Relaxed structures: Fm-3m Ag(110) on R-3m KBiS2(10-14)

3 cells of Ag(110) on 1 of KBiS2(10-14), with [001] along [1-210]; the film is strained by +1.1% and +0.6% in the plane and −0.4% along its normal. The learned potential PET-MAD placed the film on the substrate, for up to three pairs of terminations. DFT then relaxed up to 6 Å on each side of the interface, with the rest of the substrate held and the rest of the film rigid, and the same atoms of each slab alone.

The interface (Ag24Bi7K7S14), relaxed in r2SCAN+rVV10:
52
Lattice="4.1079 0 0 0 8.7516 0 0 0 44.8" pbc="T T F"
K 0.004 5.927 7.2
S 2.053 8.368 7.303
Bi 4.105 1.424 7.495
S 2.055 3.549 7.55
S 0.002 1.493 10.102
Bi 2.055 3.572 10.224
S 0.002 5.46 10.445
K 2.058 7.834 10.356
S 2.054 3.449 13.203
K 0 1.039 13.346
Bi 0 5.415 13.346
S 2.054 7.381 13.489
S 0 5.377 16.193
K 2.054 2.967 16.336
Bi 2.054 7.343 16.336
S 0 0.557 16.479
S 2.054 7.305 19.183
Bi 0 0.519 19.326
K 0 4.895 19.326
S 2.054 2.486 19.469
S 4.105 0.485 22.141
Bi 2.051 2.501 22.26
K 2.05 6.813 22.346
S 4.104 4.399 22.424
K 4.1 0.131 25.247
S 2.046 2.511 25.172
Bi 4.1 4.442 25.492
S 2.046 6.439 25.553
Ag 2.044 2.04 27.674
Ag 2.044 4.979 27.786
Ag 2.044 7.839 27.761
Ag 4.097 0.584 29.033
Ag 4.098 3.506 29.014
Ag 4.097 6.406 29.12
Ag 2.043 2.041 30.477
Ag 2.043 7.876 30.527
Ag 2.043 4.949 30.55
Ag 4.097 0.59 31.931
Ag 4.097 3.48 31.936
Ag 4.097 6.418 31.966
Ag 2.043 2.038 33.37
Ag 2.043 4.955 33.37
Ag 2.043 7.873 33.37
Ag 4.096 0.582 34.782
Ag 4.096 3.499 34.782
Ag 4.096 6.417 34.782
Ag 2.04 2.037 36.28
Ag 2.04 4.955 36.28
Ag 2.04 7.872 36.28
Ag 4.092 0.578 37.582
Ag 4.092 3.495 37.582
Ag 4.092 6.412 37.582

The strained slab of Fm-3m Ag(110) alone (Ag24), relaxed in r2SCAN+rVV10:
24
Lattice="4.1079 0 0 0 8.7516 0 0 0 23.04" pbc="T T F"
Ag 2.038 2.032 6.582
Ag 2.038 4.948 6.582
Ag 2.038 7.866 6.582
Ag 4.092 0.573 7.882
Ag 4.092 3.491 7.882
Ag 4.092 6.408 7.881
Ag 2.039 2.034 9.368
Ag 2.038 4.952 9.368
Ag 2.038 7.868 9.368
Ag 4.093 0.576 10.781
Ag 4.093 3.494 10.781
Ag 4.093 6.411 10.781
Ag 2.039 2.035 12.242
Ag 2.039 4.952 12.242
Ag 2.039 7.87 12.242
Ag 4.092 0.579 13.654
Ag 4.092 3.497 13.654
Ag 4.092 6.414 13.654
Ag 2.037 2.034 15.152
Ag 2.037 4.952 15.152
Ag 2.037 7.869 15.152
Ag 4.089 0.575 16.453
Ag 4.089 3.492 16.453
Ag 4.089 6.41 16.453
